Relaxed structures: P4/nmm LaCuOS(001) on F-43m InAs(100)

5 cells of LaCuOS(001) on 4 of InAs(100), with [2-10] along [01-1]; the film is strained by −2.9% and −2.9% in the plane and +3.1% along its normal. The learned potential PET-MAD placed the film on the substrate, for up to three pairs of terminations. DFT then relaxed up to 6 Å on each side of the interface, with the rest of the substrate held and the rest of the film rigid, and the same atoms of each slab alone.

The interface (32 As, 30 Cu, 32 In, 30 La, 30 O and 30 S atoms), relaxed in r2SCAN+rVV10:
184
Lattice="0 8.6093 0 -8.6093 0 0 0 0 64" pbc="T T F"
In -4.298 4.301 7.419
In -8.603 8.605 7.419
As -6.111 0.003 7.544
As -2.489 0.003 7.544
As -6.793 4.307 7.544
As -1.806 4.308 7.544
In -6.456 2.156 9.145
In -2.152 2.154 9.143
In -6.457 6.458 9.143
In -2.151 6.461 9.145
As 0 2.145 10.679
As -4.304 2.159 10.681
As -4.305 6.45 10.679
As 0 6.464 10.681
In -4.305 0 12.189
In 0 0 12.189
In -4.305 4.305 12.189
In 0 4.305 12.189
As -6.457 0 13.711
As -2.152 0 13.711
As -6.457 4.305 13.711
As -2.152 4.305 13.711
In -6.457 2.152 15.233
In -2.152 2.152 15.233
In -6.457 6.457 15.233
In -2.152 6.457 15.233
As -4.305 2.152 16.755
As 0 2.152 16.755
As -4.305 6.457 16.755
As 0 6.457 16.755
In -4.305 0 18.277
In 0 0 18.277
In -4.305 4.305 18.277
In 0 4.305 18.277
As -6.457 0 19.799
As -2.152 0 19.799
As -6.457 4.305 19.799
As -2.152 4.305 19.799
In -6.457 2.152 21.321
In -2.152 2.152 21.321
In -6.457 6.457 21.321
In -2.152 6.457 21.321
As -4.305 2.152 22.843
As 0 2.152 22.843
As -4.305 6.457 22.843
As 0 6.457 22.843
In -4.305 0 24.365
In 0 0 24.365
In -4.305 4.305 24.365
In 0 4.305 24.365
As -6.438 0.039 25.919
As -6.46 4.325 25.867
As -2.151 4.283 25.886
As -2.169 8.57 25.886
In -2.111 2.114 27.404
In -6.293 2.218 27.442
In -2.41 6.412 27.409
In -6.516 6.461 27.408
As -0.184 6.909 28.756
As -8.486 2.21 28.921
As -4.147 2.341 29.033
As -4.481 5.958 29.067
In -4.116 8.521 29.959
In -0.49 4.464 30.137
Cu -0.212 0.227 30.168
Cu -4.074 3.994 30.791
Cu -7.894 6.692 30.804
Cu -7.304 2.007 31.136
Cu -5.298 6.399 31.226
S -2.084 4.342 32.048
S -5.521 2.77 32.184
S -0.243 0.8 32.337
S -3.739 7.835 32.322
S -7.041 6.007 32.587
La -2.847 1.761 33.911
La -1.107 6.929 33.945
La -6.286 0.055 33.961
La -7.99 3.462 33.996
La -4.546 5.176 34.029
O -1.986 0.043 35.231
O -4.551 0.914 35.267
O -7.142 1.759 35.311
O -1.131 2.612 35.258
O -3.678 3.464 35.284
O -6.273 4.332 35.337
O -0.255 5.199 35.27
O -2.817 6.064 35.291
O -5.41 6.935 35.298
O -8.013 7.787 35.301
La -0.271 0.894 36.587
La -5.407 2.607 36.62
La -1.961 4.337 36.602
La -7.144 6.074 36.605
La -3.69 7.799 36.584
S -6.277 0.039 38.25
S -2.834 1.761 38.25
S -7.999 3.482 38.25
S -4.555 5.204 38.25
S -1.112 6.926 38.25
Cu -1.971 0.04 39.653
Cu -4.555 0.9 39.655
Cu -7.137 1.762 39.653
Cu -1.111 2.622 39.655
Cu -3.693 3.484 39.653
Cu -6.277 4.344 39.655
Cu -0.249 5.206 39.653
Cu -2.833 6.065 39.655
Cu -5.415 6.928 39.653
Cu -7.998 7.787 39.655
S -0.25 0.899 41.06
S -5.416 2.621 41.06
S -1.972 4.343 41.06
S -7.138 6.065 41.06
S -3.694 7.787 41.06
La -6.278 0.038 42.708
La -2.834 1.76 42.708
La -8 3.482 42.708
La -4.556 5.204 42.708
La -1.113 6.925 42.708
O -1.972 0.038 44.02
O -4.557 0.899 44.019
O -7.138 1.76 44.02
O -1.113 2.621 44.019
O -3.694 3.482 44.02
O -6.279 4.343 44.019
O -0.25 5.204 44.02
O -2.835 6.064 44.019
O -5.416 6.925 44.02
O -8.001 7.786 44.019
La -0.25 0.9 45.332
La -5.416 2.622 45.332
La -1.972 4.344 45.332
La -7.138 6.066 45.332
La -3.694 7.788 45.332
S -6.277 0.039 46.98
S -2.834 1.761 46.98
S -7.999 3.482 46.98
S -4.555 5.204 46.98
S -1.112 6.926 46.98
Cu -1.971 0.04 48.383
Cu -4.555 0.9 48.384
Cu -7.137 1.762 48.383
Cu -1.111 2.622 48.384
Cu -3.693 3.484 48.383
Cu -6.277 4.344 48.384
Cu -0.249 5.206 48.383
Cu -2.833 6.065 48.384
Cu -5.415 6.928 48.383
Cu -7.998 7.787 48.384
S -0.25 0.899 49.789
S -5.416 2.621 49.789
S -1.972 4.343 49.789
S -7.138 6.065 49.789
S -3.694 7.787 49.789
La -6.276 0.037 51.411
La -2.833 1.759 51.411
La -7.998 3.481 51.411
La -4.554 5.203 51.411
La -1.111 6.924 51.411
O -1.97 0.038 52.723
O -4.553 0.897 52.734
O -7.136 1.76 52.723
O -1.109 2.619 52.734
O -3.692 3.482 52.723
O -6.275 4.341 52.734
O -0.248 5.204 52.723
O -2.831 6.063 52.734
O -5.414 6.925 52.723
O -7.997 7.785 52.734
La -0.246 0.9 54.026
La -5.412 2.622 54.026
La -1.968 4.344 54.026
La -7.133 6.065 54.026
La -3.69 7.787 54.026
S -6.276 0.036 55.778
S -2.832 1.758 55.778
S -7.998 3.48 55.778
S -4.554 5.202 55.778
S -1.11 6.924 55.778
Cu -4.549 0.892 56.642
Cu -1.105 2.614 56.642
Cu -6.271 4.336 56.642
Cu -2.827 6.058 56.642
Cu -7.993 7.779 56.642

The strained slab of P4/nmm LaCuOS(001) alone (30 Cu, 30 La, 30 O and 30 S atoms), relaxed in r2SCAN+rVV10:
120
Lattice="0 8.6093 0 -8.6093 0 0 0 0 40.32" pbc="T T F"
S -0.205 0.905 6.889
Cu -7.144 1.697 7.945
Cu -7.955 7.831 7.887
Cu -1.857 0.097 7.955
Cu -5.349 7.087 8.22
Cu -3.719 3.453 8.263
S -7.144 6.142 8.938
S -5.545 2.617 9.027
S -3.537 7.901 9.02
S -1.955 4.28 9.131
La -8.01 3.553 10.687
La -4.528 5.222 10.748
La -1.14 6.875 10.705
La -6.221 0.063 10.762
La -2.871 1.808 10.761
O -1.957 0.045 11.993
O -7.157 1.795 11.984
O -1.102 2.63 12.028
O -6.293 4.383 12.031
O -7.997 7.809 11.988
O -4.555 0.931 12.111
O -3.717 3.504 12.104
O -0.247 5.22 12.051
O -2.823 6.076 12.088
O -5.389 6.957 12.07
La -0.248 0.91 13.322
La -7.136 6.103 13.348
La -5.455 2.659 13.372
La -1.963 4.346 13.374
La -3.666 7.81 13.382
S -6.277 0.061 15.004
S -2.833 1.783 15.004
S -7.999 3.505 15.004
S -4.555 5.227 15.004
S -1.111 6.949 15.004
Cu -1.971 0.063 16.407
Cu -4.554 0.922 16.408
Cu -7.136 1.785 16.407
Cu -1.111 2.644 16.408
Cu -3.693 3.506 16.407
Cu -6.276 4.366 16.408
Cu -0.249 5.228 16.407
Cu -2.832 6.088 16.408
Cu -5.415 6.95 16.407
Cu -7.998 7.81 16.408
S -0.25 0.922 17.814
S -5.415 2.643 17.814
S -1.972 4.365 17.814
S -7.137 6.087 17.814
S -3.693 7.809 17.814
La -6.278 0.06 19.461
La -2.834 1.782 19.461
La -8 3.504 19.461
La -4.556 5.226 19.461
La -1.112 6.948 19.461
O -1.972 0.06 20.774
O -4.556 0.921 20.773
O -7.137 1.782 20.774
O -1.113 2.643 20.773
O -3.694 3.504 20.774
O -6.278 4.365 20.773
O -0.25 5.226 20.774
O -2.834 6.087 20.773
O -5.415 6.948 20.774
O -8 7.809 20.773
La -0.25 0.923 22.085
La -5.415 2.644 22.085
La -1.972 4.366 22.085
La -7.137 6.088 22.085
La -3.694 7.81 22.085
S -6.277 0.061 23.733
S -2.833 1.783 23.733
S -7.999 3.505 23.733
S -4.555 5.227 23.733
S -1.111 6.949 23.733
Cu -1.971 0.063 25.136
Cu -4.554 0.922 25.138
Cu -7.136 1.785 25.136
Cu -1.111 2.644 25.138
Cu -3.693 3.506 25.136
Cu -6.276 4.366 25.138
Cu -0.249 5.228 25.136
Cu -2.832 6.088 25.138
Cu -5.415 6.95 25.136
Cu -7.998 7.81 25.138
S -0.25 0.922 26.543
S -5.415 2.643 26.543
S -1.972 4.365 26.543
S -7.137 6.087 26.543
S -3.693 7.809 26.543
La -6.276 0.059 28.165
La -2.832 1.781 28.165
La -7.998 3.503 28.165
La -4.554 5.225 28.165
La -1.11 6.947 28.165
O -1.97 0.06 29.477
O -4.553 0.92 29.488
O -7.135 1.782 29.477
O -1.109 2.642 29.488
O -3.692 3.504 29.477
O -6.275 4.364 29.488
O -0.248 5.226 29.477
O -2.831 6.085 29.488
O -5.413 6.948 29.477
O -7.997 7.807 29.488
La -0.246 0.922 30.779
La -5.411 2.644 30.779
La -1.967 4.366 30.779
La -7.133 6.088 30.779
La -3.689 7.81 30.779
S -6.275 0.059 32.532
S -2.832 1.781 32.532
S -7.997 3.503 32.532
S -4.553 5.225 32.532
S -1.11 6.947 32.532
Cu -4.549 0.915 33.395
Cu -1.105 2.636 33.395
Cu -6.271 4.358 33.395
Cu -2.827 6.08 33.395
Cu -7.993 7.802 33.395

The interface (32 As, 30 Cu, 32 In, 30 La, 30 O and 30 S atoms), relaxed in r2SCAN+rVV10:
184
Lattice="0 8.6093 0 -8.6093 0 0 0 0 64" pbc="T T F"
As -2.156 0.004 6.506
As -6.461 4.309 6.506
In -2.152 1.643 8.437
In -6.458 2.656 8.422
In -6.457 5.948 8.437
In -2.154 6.961 8.422
As -8.605 2.158 9.876
As -4.31 2.157 9.875
As -4.301 6.463 9.876
As -0.005 6.462 9.875
In -8.585 0.006 11.424
In -4.329 0.006 11.424
In -4.281 4.311 11.424
In -0.025 4.31 11.424
As -6.457 0 12.936
As -2.152 0 12.936
As -6.457 4.305 12.936
As -2.152 4.305 12.936
In -6.457 2.152 14.458
In -2.152 2.152 14.458
In -6.457 6.457 14.458
In -2.152 6.457 14.458
As -4.305 2.152 15.98
As 0 2.152 15.98
As -4.305 6.457 15.98
As 0 6.457 15.98
In -4.305 0 17.502
In 0 0 17.502
In -4.305 4.305 17.502
In 0 4.305 17.502
As -6.457 0 19.024
As -2.152 0 19.024
As -6.457 4.305 19.024
As -2.152 4.305 19.024
In -6.457 2.152 20.546
In -2.152 2.152 20.546
In -6.457 6.457 20.546
In -2.152 6.457 20.546
As -4.305 2.152 22.067
As 0 2.152 22.067
As -4.305 6.457 22.067
As 0 6.457 22.067
In -4.305 0 23.589
In 0 0 23.589
In -4.305 4.305 23.589
In 0 4.305 23.589
As -6.457 0 25.111
As -2.152 0 25.111
As -6.457 4.305 25.111
As -2.152 4.305 25.111
In -2.145 2.139 26.64
In -6.413 6.486 26.595
In -2.139 6.455 26.646
In -6.478 2.144 26.668
As -8.53 6.377 28.099
As -0.016 1.71 28.191
As -4.302 2.057 28.21
As -4.322 6.567 28.168
In -0.338 4.023 29.245
In -3.871 4.31 29.439
In -3.967 8.574 29.949
In -0.716 8.118 30.003
As -6.566 0.484 30.803
As -1.906 5.384 30.775
Cu -2.281 0.314 31.921
Cu -7.61 7.365 32.01
Cu -5.907 2.279 32.057
Cu -0.687 3.906 32.138
Cu -3.807 5.385 32.109
S -1.361 2.016 33.075
S -4.959 3.851 33.175
S -8.209 5.611 33.19
S -3.242 7.316 33.219
S -6.535 0.365 33.275
La -3.98 1.252 34.86
La -7.47 2.992 34.882
La -2.283 4.698 34.893
La -5.721 6.4 34.87
La -0.586 8.132 34.878
O -2.285 0.392 36.203
O -8.314 1.253 36.192
O -5.727 2.11 36.151
O -3.136 2.973 36.194
O -0.569 3.842 36.191
O -6.594 4.69 36.227
O -4.004 5.542 36.193
O -1.432 6.413 36.208
O -7.452 7.284 36.179
O -4.866 8.144 36.197
La -6.587 0.392 37.491
La -1.42 2.11 37.513
La -4.87 3.82 37.504
La -8.309 5.567 37.514
La -3.158 7.278 37.51
S -4.008 1.251 39.161
S -7.451 2.973 39.161
S -2.286 4.694 39.161
S -5.73 6.416 39.161
S -0.564 8.138 39.161
Cu -2.287 0.388 40.564
Cu -8.313 1.25 40.566
Cu -5.731 2.11 40.564
Cu -3.147 2.972 40.566
Cu -0.566 3.832 40.564
Cu -6.591 4.694 40.566
Cu -4.009 5.554 40.564
Cu -1.425 6.416 40.566
Cu -7.453 7.276 40.564
Cu -4.869 8.137 40.566
S -6.59 0.389 41.971
S -1.424 2.111 41.971
S -4.868 3.833 41.971
S -8.312 5.555 41.971
S -3.146 7.277 41.971
La -4.007 1.251 43.619
La -7.451 2.973 43.619
La -2.285 4.695 43.619
La -5.729 6.417 43.619
La -0.563 8.139 43.619
O -2.285 0.389 44.931
O -8.312 1.252 44.93
O -5.729 2.111 44.931
O -3.146 2.974 44.93
O -0.563 3.833 44.931
O -6.59 4.696 44.93
O -4.007 5.555 44.931
O -1.424 6.418 44.93
O -7.451 7.277 44.931
O -4.868 8.14 44.93
La -6.591 0.389 46.243
La -1.425 2.111 46.243
La -4.869 3.833 46.243
La -8.313 5.555 46.243
La -3.147 7.277 46.243
S -4.008 1.251 47.891
S -7.451 2.973 47.891
S -2.286 4.694 47.891
S -5.73 6.416 47.891
S -0.564 8.138 47.891
Cu -2.287 0.388 49.294
Cu -8.313 1.25 49.295
Cu -5.731 2.11 49.294
Cu -3.147 2.972 49.295
Cu -0.566 3.832 49.294
Cu -6.591 4.694 49.295
Cu -4.009 5.554 49.294
Cu -1.425 6.416 49.295
Cu -7.453 7.276 49.294
Cu -4.869 8.137 49.295
S -6.59 0.389 50.7
S -1.424 2.111 50.7
S -4.868 3.833 50.7
S -8.312 5.555 50.7
S -3.146 7.277 50.7
La -4.006 1.25 52.322
La -7.45 2.972 52.322
La -2.284 4.694 52.322
La -5.728 6.415 52.322
La -0.562 8.137 52.322
O -2.285 0.387 53.634
O -8.31 1.248 53.645
O -5.729 2.109 53.634
O -3.144 2.97 53.645
O -0.563 3.831 53.634
O -6.588 4.692 53.645
O -4.007 5.553 53.634
O -1.423 6.414 53.645
O -7.451 7.275 53.634
O -4.866 8.136 53.645
La -6.591 0.385 54.937
La -1.425 2.107 54.937
La -4.869 3.829 54.937
La -8.313 5.551 54.937
La -3.147 7.272 54.937
S -4.005 1.249 56.69
S -7.449 2.971 56.69
S -2.284 4.693 56.69
S -5.727 6.415 56.69
S -0.562 8.137 56.69
Cu -8.305 1.245 57.553
Cu -3.139 2.966 57.553
Cu -6.583 4.688 57.553
Cu -1.417 6.41 57.553
Cu -4.861 8.132 57.553
